Relaxed structures from a DFT study of the Si vacancy at the Si core of the basal 30° Shockley partial in SiC (P63mc)

They can include metastable forms and reference structures, such as a clean host or a free molecule. Learned potentials proposed many of the starting structures, and made any amorphous part.

The defect in the perfect supercell (C448Si447, charge +1, net moment 1 μB), relaxed in r2SCAN:
895
Lattice="18.6574 -20.1532 -1.5388 18.6574 20.1532 1.5388 0 0 12.3107" pbc="T T T"
Si 17.769 -17.636 0.002
C 17.769 -15.741 0.001
Si 15.992 -15.116 0
Si 21.324 -15.116 0
C 15.992 -13.228 0.001
C 21.323 -13.228 0
Si 14.215 -12.596 0
Si 19.546 -12.596 0
Si 24.877 -12.595 0
C 14.215 -10.702 0
C 19.546 -10.702 0
C 24.877 -10.701 0
Si 10.662 -10.078 0
Si 15.992 -10.078 0.001
Si 21.323 -10.078 0.001
Si 26.654 -10.078 0
C 10.662 -8.189 0
C 15.992 -8.19 0
C 21.323 -8.189 0
C 26.653 -8.189 0
Si 7.109 -7.559 0
Si 12.439 -7.558 0
Si 17.769 -7.558 0
Si 23.099 -7.558 0
Si 28.43 -7.558 0
C 7.109 -5.664 -0.001
C 12.438 -5.664 0
C 17.769 -5.664 0
C 23.099 -5.664 0
C 28.429 -5.664 0
Si 5.331 -5.039 -0.003
Si 10.662 -5.039 -0.001
Si 15.992 -5.04 0
Si 21.322 -5.04 0
Si 26.652 -5.04 -0.001
Si 31.982 -5.04 -0.001
C 5.345 -3.151 -0.008
C 10.663 -3.151 0
C 15.993 -3.151 0
C 21.322 -3.151 0
C 26.652 -3.151 0
C 31.979 -3.151 0
Si 3.558 -2.505 -0.023
Si 8.887 -2.519 -0.001
Si 14.216 -2.52 0
Si 19.546 -2.52 0
Si 24.875 -2.52 0
Si 30.203 -2.519 0
C 3.562 -0.62 -0.005
C 8.887 -0.625 0
C 14.216 -0.625 0
C 19.546 -0.626 0
C 24.876 -0.626 0
C 30.205 -0.625 0
C 35.532 -0.625 0.002
Si 10.664 0 0
Si 15.993 -0.002 0
Si 21.323 -0.002 0
Si 26.652 -0.001 0.001
Si 31.981 0 0.001
C 18.567 16.927 1.383
C 18.653 -18.259 1.547
Si 20.435 -17.635 1.54
C 15.103 -15.739 1.54
C 20.435 -15.74 1.539
Si 18.657 -15.116 1.54
C 13.326 -13.227 1.539
C 18.657 -13.228 1.54
C 23.989 -13.226 1.539
Si 16.88 -12.596 1.539
Si 22.212 -12.596 1.539
C 11.55 -10.702 1.539
C 16.881 -10.702 1.539
C 22.211 -10.702 1.539
Si 13.327 -10.078 1.539
Si 18.658 -10.078 1.539
Si 23.988 -10.077 1.539
C 7.996 -8.19 1.538
C 13.327 -8.189 1.539
C 18.657 -8.19 1.539
C 23.988 -8.189 1.539
C 29.318 -8.189 1.539
Si 9.774 -7.559 1.539
Si 15.104 -7.558 1.539
Si 20.434 -7.558 1.539
Si 25.765 -7.558 1.539
C 9.773 -5.664 1.538
C 15.104 -5.664 1.539
C 20.434 -5.664 1.539
C 25.764 -5.664 1.539
C 31.094 -5.664 1.538
Si 7.996 -5.039 1.538
Si 13.327 -5.04 1.538
Si 18.657 -5.04 1.538
Si 23.987 -5.04 1.538
Si 29.317 -5.04 1.538
C 7.999 -3.151 1.538
C 13.328 -3.151 1.539
C 18.658 -3.152 1.539
C 23.987 -3.151 1.539
C 29.316 -3.151 1.539
Si 6.221 -2.517 1.537
Si 11.552 -2.519 1.538
Si 16.881 -2.52 1.538
Si 22.21 -2.52 1.538
Si 27.539 -2.52 1.538
Si 32.863 -2.518 1.538
C 6.222 -0.623 1.539
C 11.551 -0.625 1.539
C 16.881 -0.626 1.539
C 22.211 -0.626 1.539
C 27.54 -0.625 1.539
C 32.87 -0.624 1.54
Si 2.689 -0.006 1.542
Si 8 0 1.539
Si 13.328 -0.001 1.539
Si 18.658 -0.002 1.539
Si 23.988 -0.002 1.539
Si 29.317 -0.001 1.539
Si 34.646 0.005 1.54
C 2.675 1.894 1.54
C 7.998 1.888 1.539
C 13.328 1.887 1.539
C 18.658 1.886 1.539
C 23.988 1.887 1.539
C 29.318 1.888 1.539
C 34.648 1.89 1.54
Si 4.45 2.524 1.54
Si 9.775 2.519 1.539
Si 15.105 2.518 1.539
Si 20.434 2.517 1.539
Si 25.764 2.518 1.539
Si 31.094 2.52 1.54
C 4.445 4.417 1.539
C 9.774 4.414 1.539
C 15.104 4.412 1.539
C 20.434 4.412 1.538
C 25.765 4.413 1.539
C 31.095 4.414 1.539
Si 7.998 5.038 1.539
Si 13.327 5.036 1.538
Si 18.657 5.035 1.538
Si 23.988 5.036 1.538
Si 29.318 5.037 1.539
C 7.997 6.926 1.539
C 13.327 6.925 1.539
C 18.657 6.924 1.538
C 23.988 6.925 1.538
C 29.319 6.926 1.539
Si 11.55 7.557 1.539
Si 16.88 7.554 1.538
Si 22.211 7.554 1.538
Si 27.542 7.556 1.539
C 16.88 9.449 1.538
C 22.212 9.449 1.538
C 11.55 9.451 1.539
C 27.542 9.451 1.539
Si 13.326 10.074 1.539
Si 18.657 10.07 1.538
Si 23.989 10.072 1.538
C 13.326 11.963 1.539
C 18.657 11.958 1.537
C 23.989 11.961 1.537
Si 15.103 12.593 1.538
Si 20.435 12.587 1.536
C 15.103 14.489 1.538
C 20.434 14.481 1.535
Si 18.659 15.091 1.541
Si 16.867 17.64 1.55
C 0.895 -0.438 1.551
Si 17.765 -17.629 3.084
C 17.768 -15.737 3.08
Si 15.99 -15.114 3.079
Si 21.323 -15.115 3.078
C 15.992 -13.227 3.078
C 21.323 -13.227 3.078
Si 14.215 -12.596 3.078
Si 19.546 -12.596 3.078
Si 24.877 -12.595 3.078
C 14.215 -10.701 3.078
C 19.546 -10.702 3.078
C 24.877 -10.701 3.078
Si 10.662 -10.078 3.078
Si 15.992 -10.078 3.078
Si 21.323 -10.078 3.078
Si 26.653 -10.077 3.078
C 10.662 -8.189 3.078
C 15.992 -8.189 3.078
C 21.323 -8.189 3.078
C 26.653 -8.189 3.078
Si 7.109 -7.559 3.078
Si 12.439 -7.558 3.078
Si 17.769 -7.558 3.078
Si 23.099 -7.558 3.078
Si 28.43 -7.558 3.078
C 7.108 -5.664 3.077
C 12.438 -5.664 3.078
C 17.769 -5.664 3.078
C 23.099 -5.664 3.078
C 28.429 -5.664 3.077
Si 5.331 -5.039 3.076
Si 10.662 -5.039 3.077
Si 15.992 -5.04 3.077
Si 21.322 -5.04 3.077
Si 26.652 -5.04 3.077
Si 31.982 -5.04 3.077
C 5.342 -3.15 3.081
C 10.663 -3.151 3.078
C 15.993 -3.151 3.078
C 21.322 -3.151 3.078
C 26.652 -3.151 3.078
C 31.979 -3.15 3.078
Si 3.555 -2.503 3.093
Si 8.887 -2.519 3.077
Si 14.216 -2.52 3.077
Si 19.546 -2.52 3.077
Si 24.875 -2.52 3.077
Si 30.202 -2.519 3.077
C 3.563 -0.62 3.086
C 8.887 -0.625 3.078
C 14.216 -0.625 3.078
C 19.546 -0.626 3.078
C 24.876 -0.626 3.078
C 30.205 -0.625 3.078
C 35.529 -0.621 3.081
Si 5.339 0.002 3.081
Si 10.664 -0.001 3.078
Si 15.993 -0.002 3.078
Si 21.323 -0.002 3.078
Si 26.652 -0.001 3.078
Si 31.981 0.001 3.079
C 5.335 1.889 3.079
C 10.663 1.888 3.078
C 15.993 1.887 3.078
C 21.323 1.887 3.078
C 26.653 1.887 3.078
C 31.983 1.888 3.079
Si 7.112 2.521 3.079
Si 12.44 2.519 3.078
Si 17.77 2.517 3.078
Si 23.1 2.518 3.078
Si 28.429 2.519 3.078
Si 33.759 2.521 3.08
C 7.109 4.415 3.078
C 12.439 4.413 3.078
C 17.769 4.412 3.077
C 23.1 4.412 3.078
C 28.43 4.413 3.078
Si 5.333 5.04 3.078
Si 10.662 5.037 3.077
Si 15.992 5.036 3.077
Si 21.323 5.035 3.077
Si 26.653 5.037 3.077
Si 31.983 5.038 3.078
C 10.662 6.926 3.078
C 15.992 6.924 3.078
C 21.323 6.924 3.077
C 26.653 6.925 3.078
Si 8.885 7.557 3.078
Si 14.215 7.555 3.077
Si 19.546 7.553 3.077
Si 24.877 7.555 3.077
Si 30.207 7.557 3.078
C 14.215 9.45 3.078
C 19.546 9.448 3.077
C 8.885 9.452 3.078
C 24.877 9.45 3.077
Si 10.661 10.075 3.078
Si 15.991 10.072 3.078
Si 21.323 10.07 3.078
Si 26.654 10.074 3.078
C 15.991 11.961 3.077
C 21.323 11.96 3.077
Si 12.437 12.595 3.078
Si 17.767 12.586 3.077
Si 23.102 12.587 3.077
C 17.765 14.48 3.075
C 23.107 14.482 3.076
Si 15.99 15.113 3.076
Si 21.312 15.097 3.072
C 21.517 16.94 3.07
C 15.981 17.002 3.079
C 18.657 -18.264 4.62
Si 20.434 -17.631 4.618
C 15.102 -15.739 4.618
C 20.434 -15.738 4.617
Si 18.657 -15.114 4.618
C 13.326 -13.227 4.617
C 18.658 -13.226 4.617
C 23.989 -13.227 4.617
Si 16.88 -12.595 4.617
Si 22.212 -12.596 4.617
C 11.55 -10.702 4.617
C 16.881 -10.701 4.617
C 22.211 -10.701 4.617
Si 13.327 -10.078 4.617
Si 18.658 -10.078 4.617
Si 23.988 -10.077 4.617
C 7.996 -8.19 4.616
C 13.327 -8.189 4.617
C 18.657 -8.189 4.617
C 23.988 -8.189 4.617
C 29.318 -8.189 4.616
Si 9.774 -7.559 4.617
Si 15.104 -7.558 4.617
Si 20.434 -7.558 4.617
Si 25.765 -7.558 4.617
C 9.774 -5.664 4.616
C 15.104 -5.664 4.616
C 20.434 -5.664 4.616
C 25.764 -5.664 4.616
C 31.094 -5.664 4.616
Si 7.997 -5.039 4.616
Si 13.327 -5.04 4.616
Si 18.657 -5.04 4.616
Si 23.987 -5.04 4.616
Si 29.317 -5.04 4.616
C 8.001 -3.151 4.617
C 13.328 -3.151 4.616
C 18.658 -3.152 4.617
C 23.987 -3.151 4.616
C 29.316 -3.151 4.617
Si 6.226 -2.517 4.621
Si 11.552 -2.519 4.616
Si 16.881 -2.52 4.616
Si 22.21 -2.52 4.616
Si 27.539 -2.52 4.616
Si 32.861 -2.517 4.618
C 0.892 -0.62 4.627
C 6.224 -0.623 4.619
C 11.551 -0.625 4.617
C 16.881 -0.626 4.617
C 22.211 -0.626 4.617
C 27.54 -0.625 4.617
C 32.868 -0.624 4.619
Si 2.669 0.007 4.62
Si 8.001 0.001 4.618
Si 13.328 -0.001 4.617
Si 18.658 -0.002 4.617
Si 23.987 -0.001 4.617
Si 29.317 0 4.617
Si 34.644 0.002 4.622
C 2.667 1.891 4.618
C 7.999 1.888 4.617
C 13.328 1.887 4.617
C 18.658 1.886 4.616
C 23.988 1.887 4.616
C 29.318 1.888 4.617
C 34.647 1.889 4.62
Si 4.445 2.522 4.617
Si 9.776 2.52 4.617
Si 15.105 2.518 4.617
Si 20.435 2.517 4.617
Si 25.764 2.518 4.617
Si 31.094 2.52 4.618
C 4.443 4.415 4.617
C 9.774 4.414 4.617
C 15.104 4.412 4.616
C 20.434 4.412 4.616
C 25.765 4.413 4.617
C 31.095 4.414 4.617
Si 7.998 5.038 4.617
Si 13.327 5.037 4.616
Si 18.657 5.035 4.616
Si 23.988 5.036 4.616
Si 29.318 5.037 4.617
C 7.997 6.926 4.617
C 13.327 6.925 4.617
C 18.657 6.924 4.616
C 23.988 6.925 4.616
C 29.319 6.926 4.617
Si 11.55 7.557 4.616
Si 16.88 7.554 4.616
Si 22.211 7.554 4.616
Si 27.542 7.556 4.616
C 16.88 9.449 4.616
C 22.212 9.449 4.616
C 11.55 9.451 4.617
C 27.542 9.451 4.616
Si 13.326 10.074 4.617
Si 18.658 10.07 4.616
Si 23.989 10.072 4.617
C 13.326 11.963 4.616
C 18.657 11.959 4.616
C 23.989 11.961 4.617
Si 15.102 12.593 4.616
Si 20.435 12.589 4.616
C 15.102 14.489 4.615
C 20.434 14.486 4.615
Si 18.658 15.097 4.603
Si 16.858 17.648 4.607
Si 18.648 20.147 4.638
C 18.555 16.94 4.779
Si 17.768 -17.633 6.158
C 17.768 -15.739 6.157
Si 15.991 -15.115 6.156
Si 21.323 -15.114 6.156
C 15.992 -13.227 6.156
C 21.323 -13.227 6.156
Si 14.215 -12.596 6.156
Si 19.546 -12.595 6.156
Si 24.877 -12.595 6.155
C 14.215 -10.702 6.156
C 19.546 -10.701 6.156
C 24.877 -10.701 6.156
Si 10.662 -10.078 6.156
Si 15.992 -10.078 6.156
Si 21.323 -10.077 6.156
Si 26.653 -10.077 6.156
C 10.662 -8.189 6.155
C 15.992 -8.189 6.155
C 21.323 -8.189 6.155
C 26.653 -8.189 6.155
Si 7.108 -7.558 6.155
Si 12.439 -7.558 6.156
Si 17.769 -7.558 6.156
Si 23.099 -7.558 6.156
Si 28.43 -7.558 6.155
C 7.108 -5.663 6.154
C 12.439 -5.664 6.155
C 17.769 -5.664 6.155
C 23.099 -5.664 6.155
C 28.429 -5.664 6.155
Si 5.332 -5.039 6.154
Si 10.662 -5.04 6.155
Si 15.992 -5.04 6.155
Si 21.322 -5.04 6.155
Si 26.652 -5.04 6.155
Si 31.981 -5.04 6.155
C 10.664 -3.151 6.155
C 15.993 -3.152 6.155
C 21.322 -3.151 6.155
C 26.652 -3.151 6.155
C 31.979 -3.152 6.158
C 5.334 -3.15 6.156
Si 3.559 -2.516 6.157
Si 8.889 -2.519 6.156
Si 14.216 -2.52 6.155
Si 19.546 -2.52 6.155
Si 24.875 -2.52 6.155
Si 30.202 -2.519 6.156
C 3.557 -0.622 6.157
C 8.888 -0.625 6.156
C 14.216 -0.626 6.155
C 19.546 -0.626 6.155
C 24.876 -0.626 6.155
C 30.205 -0.625 6.156
C 35.537 -0.624 6.157
Si -0.001 0.002 6.162
Si 5.334 0.002 6.157
Si 10.664 0 6.156
Si 15.993 -0.002 6.156
Si 21.323 -0.002 6.156
Si 26.652 -0.001 6.156
Si 31.981 0 6.158
C 5.332 1.889 6.156
C 10.663 1.888 6.155
C 15.993 1.887 6.155
C 21.323 1.886 6.155
C 26.653 1.887 6.155
C 31.982 1.888 6.157
Si 7.11 2.52 6.156
Si 12.44 2.519 6.156
Si 17.77 2.518 6.155
Si 23.099 2.518 6.155
Si 28.429 2.519 6.156
Si 33.758 2.52 6.158
C 7.109 4.414 6.155
C 12.439 4.413 6.155
C 17.769 4.412 6.155
C 23.1 4.412 6.155
C 28.43 4.413 6.156
Si 5.332 5.039 6.155
Si 10.662 5.037 6.155
Si 15.992 5.036 6.155
Si 21.323 5.035 6.155
Si 26.653 5.037 6.155
Si 31.983 5.038 6.156
C 10.662 6.926 6.155
C 15.992 6.924 6.155
C 21.323 6.924 6.155
C 26.653 6.925 6.155
Si 8.885 7.557 6.155
Si 14.215 7.555 6.155
Si 19.546 7.554 6.155
Si 24.877 7.556 6.155
Si 30.207 7.557 6.155
C 19.546 9.449 6.155
C 8.885 9.452 6.155
C 14.215 9.45 6.155
C 24.877 9.45 6.155
Si 10.661 10.075 6.156
Si 15.992 10.072 6.155
Si 21.323 10.072 6.155
Si 26.654 10.075 6.155
C 15.99 11.961 6.155
C 21.323 11.962 6.155
Si 12.437 12.595 6.155
Si 17.768 12.587 6.156
Si 23.1 12.594 6.155
C 17.764 14.481 6.159
C 23.099 14.49 6.154
Si 15.989 15.113 6.154
Si 21.322 15.115 6.152
C 15.978 17.002 6.162
C 21.326 17.005 6.158
Si 19.561 17.65 6.159
C 18.658 -18.265 7.695
Si 20.435 -17.632 7.695
C 15.103 -15.74 7.695
C 20.434 -15.739 7.695
Si 18.657 -15.114 7.695
C 13.326 -13.227 7.695
C 18.658 -13.227 7.695
C 23.989 -13.227 7.694
Si 16.88 -12.596 7.695
Si 22.211 -12.596 7.694
C 11.55 -10.702 7.694
C 16.881 -10.702 7.695
C 22.211 -10.701 7.695
Si 13.327 -10.078 7.695
Si 18.658 -10.078 7.695
Si 23.988 -10.077 7.695
C 7.996 -8.189 7.694
C 13.327 -8.189 7.694
C 18.657 -8.189 7.694
C 23.988 -8.189 7.694
C 29.318 -8.19 7.694
Si 9.774 -7.558 7.694
Si 15.104 -7.558 7.695
Si 20.434 -7.558 7.695
Si 25.765 -7.558 7.694
C 9.773 -5.664 7.694
C 15.104 -5.664 7.694
C 20.434 -5.664 7.694
C 25.764 -5.664 7.694
C 31.094 -5.664 7.694
Si 7.997 -5.039 7.693
Si 13.327 -5.04 7.694
Si 18.657 -5.04 7.694
Si 23.987 -5.04 7.694
Si 29.317 -5.04 7.693
C 7.999 -3.151 7.693
C 13.328 -3.151 7.694
C 18.658 -3.152 7.694
C 23.987 -3.151 7.694
C 29.316 -3.151 7.694
Si 6.223 -2.518 7.693
Si 11.552 -2.519 7.694
Si 16.881 -2.52 7.694
Si 22.21 -2.52 7.694
Si 27.539 -2.52 7.694
Si 32.87 -2.519 7.694
C 0.891 -0.623 7.697
C 6.222 -0.624 7.694
C 11.552 -0.625 7.694
C 16.881 -0.626 7.694
C 22.211 -0.626 7.694
C 27.54 -0.625 7.694
C 32.871 -0.625 7.695
Si 2.668 0.003 7.696
Si 7.999 0.001 7.694
Si 13.329 -0.001 7.694
Si 18.658 -0.002 7.695
Si 23.987 -0.001 7.694
Si 29.316 0 7.695
Si 34.648 0 7.697
C 2.666 1.89 7.695
C 7.998 1.888 7.694
C 13.328 1.887 7.694
C 18.658 1.886 7.694
C 23.988 1.887 7.694
C 29.317 1.888 7.695
C 34.648 1.888 7.696
Si 4.444 2.521 7.695
Si 9.775 2.519 7.694
Si 15.105 2.518 7.694
Si 20.435 2.517 7.694
Si 25.764 2.518 7.695
Si 31.094 2.52 7.696
C 4.443 4.415 7.694
C 9.774 4.414 7.694
C 15.104 4.412 7.694
C 20.434 4.412 7.694
C 25.765 4.413 7.694
C 31.095 4.414 7.695
Si 7.997 5.038 7.694
Si 13.327 5.037 7.694
Si 18.657 5.035 7.694
Si 23.988 5.036 7.694
Si 29.318 5.037 7.694
C 7.997 6.926 7.694
C 13.327 6.925 7.694
C 18.658 6.924 7.694
C 23.988 6.925 7.694
C 29.319 6.926 7.694
Si 11.55 7.557 7.694
Si 16.881 7.555 7.694
Si 22.211 7.555 7.694
Si 27.542 7.557 7.694
C 16.881 9.45 7.694
C 11.55 9.451 7.694
C 22.212 9.45 7.694
C 27.542 9.451 7.694
Si 13.327 10.074 7.694
Si 18.658 10.072 7.694
Si 23.989 10.074 7.694
C 13.326 11.963 7.694
C 18.658 11.961 7.694
C 23.988 11.964 7.693
Si 15.103 12.594 7.694
Si 20.435 12.594 7.694
C 15.102 14.489 7.694
C 20.434 14.49 7.692
Si 18.657 15.113 7.692
C 18.656 17.002 7.701
Si 16.878 17.635 7.694
Si 17.767 -17.632 9.232
C 17.768 -15.739 9.233
Si 15.991 -15.115 9.233
Si 21.323 -15.115 9.234
C 15.992 -13.227 9.234
C 21.323 -13.227 9.234
Si 14.215 -12.596 9.233
Si 19.546 -12.596 9.234
Si 24.877 -12.595 9.233
C 14.215 -10.702 9.233
C 19.546 -10.702 9.234
C 24.877 -10.701 9.233
Si 10.662 -10.078 9.233
Si 15.992 -10.078 9.234
Si 21.323 -10.078 9.234
Si 26.654 -10.077 9.233
C 10.662 -8.189 9.233
C 15.992 -8.189 9.233
C 21.323 -8.189 9.233
C 26.653 -8.189 9.233
Si 7.108 -7.559 9.233
Si 12.439 -7.558 9.233
Si 17.769 -7.558 9.233
Si 23.099 -7.558 9.233
Si 28.43 -7.558 9.233
C 7.108 -5.663 9.232
C 12.439 -5.664 9.233
C 17.769 -5.664 9.233
C 23.099 -5.664 9.233
C 28.429 -5.664 9.233
Si 5.332 -5.039 9.231
Si 10.662 -5.04 9.232
Si 15.992 -5.04 9.233
Si 21.322 -5.04 9.233
Si 26.652 -5.04 9.232
Si 31.982 -5.04 9.232
C 10.664 -3.151 9.233
C 15.993 -3.151 9.233
C 21.322 -3.151 9.233
C 26.652 -3.151 9.233
C 31.98 -3.152 9.232
C 5.335 -3.15 9.23
Si 3.559 -2.517 9.227
Si 8.889 -2.519 9.231
Si 14.216 -2.52 9.233
Si 19.546 -2.52 9.233
Si 24.875 -2.52 9.233
Si 30.203 -2.519 9.232
C 3.557 -0.623 9.233
C 8.888 -0.625 9.232
C 14.216 -0.625 9.233
C 19.546 -0.626 9.233
C 24.876 -0.626 9.233
C 30.205 -0.625 9.233
C 35.538 -0.625 9.235
Si 0 0 9.234
Si 5.334 0.002 9.232
Si 10.665 0 9.233
Si 15.993 -0.002 9.233
Si 21.323 -0.002 9.233
Si 26.652 -0.001 9.234
Si 31.981 0 9.234
C 5.332 1.889 9.233
C 10.663 1.888 9.233
C 15.993 1.887 9.233
C 21.323 1.887 9.233
C 26.653 1.887 9.233
C 31.982 1.888 9.234
Si 7.11 2.52 9.233
Si 12.44 2.519 9.233
Si 17.77 2.517 9.233
Si 23.099 2.518 9.233
Si 28.429 2.519 9.234
Si 33.759 2.519 9.234
C 7.109 4.414 9.233
C 12.439 4.413 9.233
C 17.769 4.412 9.233
C 23.1 4.412 9.233
C 28.43 4.413 9.233
Si 5.332 5.039 9.233
Si 10.662 5.037 9.232
Si 15.992 5.036 9.232
Si 21.323 5.035 9.232
Si 26.653 5.037 9.233
Si 31.983 5.038 9.233
C 10.662 6.926 9.233
C 15.992 6.924 9.233
C 21.323 6.924 9.233
C 26.653 6.926 9.233
Si 8.885 7.557 9.233
Si 14.215 7.556 9.233
Si 19.546 7.554 9.232
Si 24.877 7.556 9.232
Si 30.207 7.557 9.233
C 19.547 9.448 9.232
C 8.885 9.452 9.233
C 14.215 9.451 9.233
C 24.877 9.451 9.233
Si 10.661 10.075 9.233
Si 15.992 10.073 9.233
Si 21.323 10.073 9.233
Si 26.654 10.075 9.233
C 15.992 11.962 9.232
C 21.323 11.963 9.232
Si 12.437 12.594 9.233
Si 17.769 12.592 9.232
Si 23.1 12.595 9.232
C 17.769 14.488 9.231
C 23.1 14.49 9.232
Si 15.991 15.113 9.232
Si 21.323 15.114 9.231
C 15.991 17.002 9.234
C 21.326 17.003 9.232
Si 19.551 17.637 9.233
C 18.656 -18.263 10.77
Si 20.436 -17.636 10.774
C 15.103 -15.739 10.772
C 20.435 -15.74 10.773
Si 18.657 -15.116 10.773
C 13.327 -13.227 10.772
C 18.658 -13.228 10.773
C 23.989 -13.226 10.772
Si 16.881 -12.596 10.772
Si 22.212 -12.596 10.772
C 11.55 -10.702 10.772
C 16.881 -10.702 10.772
C 22.211 -10.702 10.772
Si 13.327 -10.078 10.772
Si 18.658 -10.078 10.773
Si 23.988 -10.077 10.772
C 7.996 -8.19 10.771
C 13.327 -8.189 10.772
C 18.657 -8.19 10.772
C 23.988 -8.189 10.772
C 29.318 -8.189 10.772
Si 9.774 -7.559 10.772
Si 15.104 -7.558 10.772
Si 20.434 -7.558 10.772
Si 25.765 -7.558 10.772
C 9.774 -5.664 10.771
C 15.104 -5.664 10.772
C 20.434 -5.664 10.772
C 25.764 -5.664 10.772
C 31.095 -5.664 10.771
Si 7.998 -5.04 10.77
Si 13.327 -5.04 10.771
Si 18.657 -5.04 10.771
Si 23.987 -5.04 10.771
Si 29.317 -5.04 10.771
C 8.002 -3.151 10.77
C 13.328 -3.151 10.772
C 18.658 -3.152 10.772
C 23.987 -3.151 10.772
C 29.316 -3.151 10.772
Si 6.228 -2.516 10.764
Si 11.552 -2.519 10.771
Si 16.881 -2.52 10.772
Si 22.21 -2.52 10.771
Si 27.539 -2.52 10.771
Si 32.864 -2.519 10.771
C 0.893 -0.625 10.77
C 6.224 -0.623 10.769
C 11.551 -0.625 10.772
C 16.881 -0.626 10.772
C 22.211 -0.626 10.772
C 27.541 -0.625 10.772
C 32.869 -0.625 10.772
Si 2.668 0.005 10.771
Si 8.001 0.001 10.771
Si 13.329 -0.001 10.772
Si 18.658 -0.002 10.772
Si 23.987 -0.001 10.772
Si 29.317 -0.001 10.773
Si 34.646 -0.001 10.772
C 2.667 1.89 10.772
C 7.999 1.889 10.771
C 13.328 1.887 10.772
C 18.658 1.886 10.772
C 23.988 1.887 10.772
C 29.318 1.888 10.772
C 34.648 1.887 10.773
Si 4.445 2.521 10.772
Si 9.776 2.52 10.772
Si 15.105 2.518 10.772
Si 20.434 2.517 10.772
Si 25.764 2.518 10.772
Si 31.094 2.519 10.773
C 4.443 4.415 10.772
C 9.774 4.414 10.772
C 15.104 4.412 10.771
C 20.434 4.412 10.771
C 25.765 4.413 10.772
C 31.095 4.414 10.772
Si 7.998 5.038 10.771
Si 13.327 5.037 10.771
Si 18.657 5.035 10.771
Si 23.988 5.036 10.771
Si 29.318 5.037 10.772
C 7.997 6.926 10.772
C 13.327 6.925 10.772
C 18.658 6.924 10.771
C 23.988 6.925 10.771
C 29.319 6.926 10.772
Si 11.55 7.557 10.771
Si 16.881 7.555 10.771
Si 22.211 7.555 10.771
Si 27.542 7.557 10.771
C 16.881 9.449 10.771
C 22.212 9.45 10.771
C 11.55 9.451 10.772
C 27.542 9.451 10.772
Si 13.326 10.074 10.772
Si 18.658 10.071 10.771
Si 23.989 10.074 10.771
C 13.326 11.963 10.771
C 18.659 11.959 10.769
C 23.988 11.964 10.771
Si 15.103 12.593 10.771
Si 20.435 12.593 10.771
C 15.102 14.488 10.771
C 20.434 14.489 10.771
Si 18.657 15.111 10.771
C 18.658 17.001 10.765
Si 16.88 17.633 10.774
Si 5.339 0.002 12.309
C 5.335 1.89 12.31
C 10.663 1.888 12.311
C 15.993 1.887 12.311
C 21.323 1.887 12.311
C 26.653 1.887 12.311
C 31.983 1.888 12.311
Si 7.112 2.521 12.311
Si 12.44 2.519 12.311
Si 17.77 2.518 12.311
Si 23.099 2.518 12.311
Si 28.429 2.519 12.311
Si 33.76 2.52 12.312
C 7.109 4.415 12.311
C 12.439 4.413 12.31
C 17.769 4.412 12.31
C 23.1 4.412 12.31
C 28.43 4.413 12.311
Si 5.333 5.04 12.31
Si 10.662 5.037 12.31
Si 15.992 5.036 12.31
Si 21.323 5.035 12.31
Si 26.653 5.037 12.31
Si 31.983 5.038 12.311
C 10.662 6.926 12.311
C 15.992 6.924 12.31
C 21.323 6.924 12.31
C 26.653 6.925 12.311
Si 8.885 7.557 12.31
Si 14.215 7.555 12.31
Si 19.546 7.554 12.31
Si 24.877 7.556 12.31
Si 30.207 7.557 12.311
C 14.214 9.45 12.31
C 19.546 9.449 12.31
C 8.885 9.452 12.311
C 24.877 9.45 12.31
Si 10.661 10.075 12.311
Si 15.991 10.071 12.31
Si 21.323 10.072 12.31
Si 26.654 10.075 12.311
C 15.99 11.959 12.31
C 21.324 11.961 12.309
Si 12.438 12.594 12.311
Si 17.767 12.584 12.307
Si 23.1 12.594 12.309
C 17.764 14.474 12.302
C 23.1 14.489 12.309
Si 15.991 15.112 12.31
Si 21.323 15.113 12.309
C 15.982 17.001 12.307
C 21.329 17.003 12.303
Si 19.563 17.641 12.308
Si 18.65 20.141 13.839
